Relaxed structures from a DFT study of TaN (P-6m2); WC-type structure, in uniaxial strain normal to (0001)

They can include metastable forms, forms that only their symmetry keeps from distorting, and reference structures, such as a clean host or a free molecule. Many lattices were held, and may come from another functional.

The crystal (TaN), relaxed in r2SCAN with its uniaxial tensile strain held at 1.2% and no other strain:
{"group": "P-6m2", "cell": {"a": 2.936, "c": 2.919}, "sites": [["N", "1d", "1/3", "2/3", 0.5], ["Ta", "1a", 0, 0, 0]]}

The crystal (TaN), relaxed in r2SCAN with its uniaxial tensile strain held at 3% and no other strain:
{"group": "P-6m2", "cell": {"a": 2.936, "c": 2.971}, "sites": [["N", "1d", "1/3", "2/3", 0.5], ["Ta", "1a", 0, 0, 0]]}

The crystal (TaN), relaxed in r2SCAN with its uniaxial tensile strain held at 6% and no other strain:
{"group": "P-6m2", "cell": {"a": 2.936, "c": 3.058}, "sites": [["N", "1d", "1/3", "2/3", 0.5], ["Ta", "1a", 0, 0, 0]]}

The crystal (TaN), relaxed in r2SCAN with its uniaxial tensile strain held at 9% and no other strain:
{"group": "P-6m2", "cell": {"a": 2.936, "c": 3.144}, "sites": [["N", "1d", "1/3", "2/3", 0.5], ["Ta", "1a", 0, 0, 0]]}

The crystal (TaN), relaxed in r2SCAN with its uniaxial tensile strain held at 12% and no other strain:
{"group": "P-6m2", "cell": {"a": 2.936, "c": 3.231}, "sites": [["N", "1d", "1/3", "2/3", 0.5], ["Ta", "1a", 0, 0, 0]]}

The crystal (TaN), relaxed in r2SCAN with its uniaxial tensile strain held at 15% and no other strain:
{"group": "P-6m2", "cell": {"a": 2.936, "c": 3.317}, "sites": [["N", "1d", "1/3", "2/3", 0.5], ["Ta", "1a", 0, 0, 0]]}

The crystal (TaN), relaxed in r2SCAN with its uniaxial tensile strain held at 18% and no other strain:
{"group": "P-6m2", "cell": {"a": 2.936, "c": 3.404}, "sites": [["N", "1d", "1/3", "2/3", 0.5], ["Ta", "1a", 0, 0, 0]]}

The crystal (TaN), relaxed in r2SCAN with its uniaxial tensile strain held at 21% and no other strain:
{"group": "P-6m2", "cell": {"a": 2.936, "c": 3.49}, "sites": [["N", "1d", "1/3", "2/3", 0.5], ["Ta", "1a", 0, 0, 0]]}

The crystal (TaN), relaxed in r2SCAN with its uniaxial tensile strain held at 24% and no other strain:
{"group": "P-6m2", "cell": {"a": 2.936, "c": 3.577}, "sites": [["N", "1d", "1/3", "2/3", 0.5], ["Ta", "1a", 0, 0, 0]]}

The crystal (TaN), relaxed in r2SCAN with its uniaxial tensile strain held at 27% and no other strain:
{"group": "P-6m2", "cell": {"a": 2.936, "c": 3.663}, "sites": [["N", "1d", "1/3", "2/3", 0.5], ["Ta", "1a", 0, 0, 0]]}

The crystal (TaN), relaxed in r2SCAN with its uniaxial tensile strain held at 30% and no other strain:
{"group": "P-6m2", "cell": {"a": 2.936, "c": 3.75}, "sites": [["N", "1d", "1/3", "2/3", 0.5], ["Ta", "1a", 0, 0, 0]]}

The crystal (TaN), relaxed in r2SCAN with its uniaxial tensile strain held at 33% and no other strain:
{"group": "P-6m2", "cell": {"a": 2.936, "c": 3.837}, "sites": [["N", "1d", "1/3", "2/3", 0.5], ["Ta", "1a", 0, 0, 0]]}

The crystal (TaN), relaxed in r2SCAN with its uniaxial tensile strain held at 36% and no other strain:
{"group": "P-6m2", "cell": {"a": 2.936, "c": 3.923}, "sites": [["N", "1d", "1/3", "2/3", 0.5], ["Ta", "1a", 0, 0, 0]]}

The crystal (TaN), relaxed in r2SCAN with its uniaxial tensile strain held at 39% and no other strain:
{"group": "P-6m2", "cell": {"a": 2.936, "c": 4.01}, "sites": [["N", "1d", "1/3", "2/3", 0.5], ["Ta", "1a", 0, 0, 0]]}

The crystal (TaN), relaxed in PBEsol with its uniaxial tensile strain held at 1.2% and no other strain:
{"group": "P-6m2", "cell": {"a": 2.925, "c": 2.906}, "sites": [["N", "1d", "1/3", "2/3", 0.5], ["Ta", "1a", 0, 0, 0]]}

The crystal (TaN), relaxed in PBEsol with its uniaxial tensile strain held at 3% and no other strain:
{"group": "P-6m2", "cell": {"a": 2.925, "c": 2.958}, "sites": [["N", "1d", "1/3", "2/3", 0.5], ["Ta", "1a", 0, 0, 0]]}

The crystal (TaN), relaxed in PBEsol with its uniaxial tensile strain held at 6% and no other strain:
{"group": "P-6m2", "cell": {"a": 2.925, "c": 3.044}, "sites": [["N", "1d", "1/3", "2/3", 0.5], ["Ta", "1a", 0, 0, 0]]}

The crystal (TaN), relaxed in PBEsol with its uniaxial tensile strain held at 9% and no other strain:
{"group": "P-6m2", "cell": {"a": 2.925, "c": 3.13}, "sites": [["N", "1d", "1/3", "2/3", 0.5], ["Ta", "1a", 0, 0, 0]]}

The crystal (TaN), relaxed in PBEsol with its uniaxial tensile strain held at 12% and no other strain:
{"group": "P-6m2", "cell": {"a": 2.925, "c": 3.217}, "sites": [["N", "1d", "1/3", "2/3", 0.5], ["Ta", "1a", 0, 0, 0]]}

The crystal (TaN), relaxed in PBEsol with its uniaxial tensile strain held at 15% and no other strain:
{"group": "P-6m2", "cell": {"a": 2.925, "c": 3.303}, "sites": [["N", "1d", "1/3", "2/3", 0.5], ["Ta", "1a", 0, 0, 0]]}

The crystal (TaN), relaxed in PBEsol with its uniaxial tensile strain held at 18% and no other strain:
{"group": "P-6m2", "cell": {"a": 2.925, "c": 3.389}, "sites": [["N", "1d", "1/3", "2/3", 0.5], ["Ta", "1a", 0, 0, 0]]}

The crystal (TaN), relaxed in PBEsol with its uniaxial tensile strain held at 21% and no other strain:
{"group": "P-6m2", "cell": {"a": 2.925, "c": 3.475}, "sites": [["N", "1d", "1/3", "2/3", 0.5], ["Ta", "1a", 0, 0, 0]]}

The crystal (TaN), relaxed in PBEsol with its uniaxial tensile strain held at 24% and no other strain:
{"group": "P-6m2", "cell": {"a": 2.925, "c": 3.561}, "sites": [["N", "1d", "1/3", "2/3", 0.5], ["Ta", "1a", 0, 0, 0]]}

The crystal (TaN), relaxed in PBEsol with its uniaxial tensile strain held at 27% and no other strain:
{"group": "P-6m2", "cell": {"a": 2.925, "c": 3.647}, "sites": [["N", "1d", "1/3", "2/3", 0.5], ["Ta", "1a", 0, 0, 0]]}

The crystal (TaN), relaxed in PBEsol with its uniaxial tensile strain held at 30% and no other strain:
{"group": "P-6m2", "cell": {"a": 2.925, "c": 3.734}, "sites": [["N", "1d", "1/3", "2/3", 0.5], ["Ta", "1a", 0, 0, 0]]}

The crystal (TaN), relaxed in PBEsol with its uniaxial tensile strain held at 33% and no other strain:
{"group": "P-6m2", "cell": {"a": 2.925, "c": 3.82}, "sites": [["N", "1d", "1/3", "2/3", 0.5], ["Ta", "1a", 0, 0, 0]]}

The crystal (TaN), relaxed in PBEsol with its uniaxial tensile strain held at 36% and no other strain:
{"group": "P-6m2", "cell": {"a": 2.925, "c": 3.906}, "sites": [["N", "1d", "1/3", "2/3", 0.5], ["Ta", "1a", 0, 0, 0]]}

The crystal (TaN), relaxed in PBEsol with its uniaxial tensile strain held at 39% and no other strain:
{"group": "P-6m2", "cell": {"a": 2.925, "c": 3.992}, "sites": [["N", "1d", "1/3", "2/3", 0.5], ["Ta", "1a", 0, 0, 0]]}

The crystal (TaN), relaxed in RPBE with its uniaxial tensile strain held at 1.2% and no other strain:
{"group": "P-6m2", "cell": {"a": 2.964, "c": 2.948}, "sites": [["N", "1d", "1/3", "2/3", 0.5], ["Ta", "1a", 0, 0, 0]]}

The crystal (TaN), relaxed in RPBE with its uniaxial tensile strain held at 3% and no other strain:
{"group": "P-6m2", "cell": {"a": 2.964, "c": 3.0}, "sites": [["N", "1d", "1/3", "2/3", 0.5], ["Ta", "1a", 0, 0, 0]]}

The crystal (TaN), relaxed in RPBE with its uniaxial tensile strain held at 6% and no other strain:
{"group": "P-6m2", "cell": {"a": 2.964, "c": 3.088}, "sites": [["N", "1d", "1/3", "2/3", 0.5], ["Ta", "1a", 0, 0, 0]]}

The crystal (TaN), relaxed in RPBE with its uniaxial tensile strain held at 9% and no other strain:
{"group": "P-6m2", "cell": {"a": 2.964, "c": 3.175}, "sites": [["N", "1d", "1/3", "2/3", 0.5], ["Ta", "1a", 0, 0, 0]]}

The crystal (TaN), relaxed in RPBE with its uniaxial tensile strain held at 12% and no other strain:
{"group": "P-6m2", "cell": {"a": 2.964, "c": 3.262}, "sites": [["N", "1d", "1/3", "2/3", 0.5], ["Ta", "1a", 0, 0, 0]]}

The crystal (TaN), relaxed in RPBE with its uniaxial tensile strain held at 15% and no other strain:
{"group": "P-6m2", "cell": {"a": 2.964, "c": 3.35}, "sites": [["N", "1d", "1/3", "2/3", 0.5], ["Ta", "1a", 0, 0, 0]]}

The crystal (TaN), relaxed in RPBE with its uniaxial tensile strain held at 18% and no other strain:
{"group": "P-6m2", "cell": {"a": 2.964, "c": 3.437}, "sites": [["N", "1d", "1/3", "2/3", 0.5], ["Ta", "1a", 0, 0, 0]]}

The crystal (TaN), relaxed in RPBE with its uniaxial tensile strain held at 21% and no other strain:
{"group": "P-6m2", "cell": {"a": 2.964, "c": 3.524}, "sites": [["N", "1d", "1/3", "2/3", 0.5], ["Ta", "1a", 0, 0, 0]]}

The crystal (TaN), relaxed in RPBE with its uniaxial tensile strain held at 24% and no other strain:
{"group": "P-6m2", "cell": {"a": 2.964, "c": 3.612}, "sites": [["N", "1d", "1/3", "2/3", 0.5], ["Ta", "1a", 0, 0, 0]]}

The crystal (TaN), relaxed in RPBE with its uniaxial tensile strain held at 27% and no other strain:
{"group": "P-6m2", "cell": {"a": 2.964, "c": 3.699}, "sites": [["N", "1d", "1/3", "2/3", 0.5], ["Ta", "1a", 0, 0, 0]]}

The crystal (TaN), relaxed in RPBE with its uniaxial tensile strain held at 30% and no other strain:
{"group": "P-6m2", "cell": {"a": 2.964, "c": 3.787}, "sites": [["N", "1d", "1/3", "2/3", 0.5], ["Ta", "1a", 0, 0, 0]]}

The crystal (TaN), relaxed in RPBE with its uniaxial tensile strain held at 33% and no other strain:
{"group": "P-6m2", "cell": {"a": 2.964, "c": 3.874}, "sites": [["N", "1d", "1/3", "2/3", 0.5], ["Ta", "1a", 0, 0, 0]]}

The crystal (TaN), relaxed in RPBE with its uniaxial tensile strain held at 36% and no other strain:
{"group": "P-6m2", "cell": {"a": 2.964, "c": 3.961}, "sites": [["N", "1d", "1/3", "2/3", 0.5], ["Ta", "1a", 0, 0, 0]]}

The crystal (TaN), relaxed in RPBE with its uniaxial tensile strain held at 39% and no other strain:
{"group": "P-6m2", "cell": {"a": 2.964, "c": 4.049}, "sites": [["N", "1d", "1/3", "2/3", 0.5], ["Ta", "1a", 0, 0, 0]]}
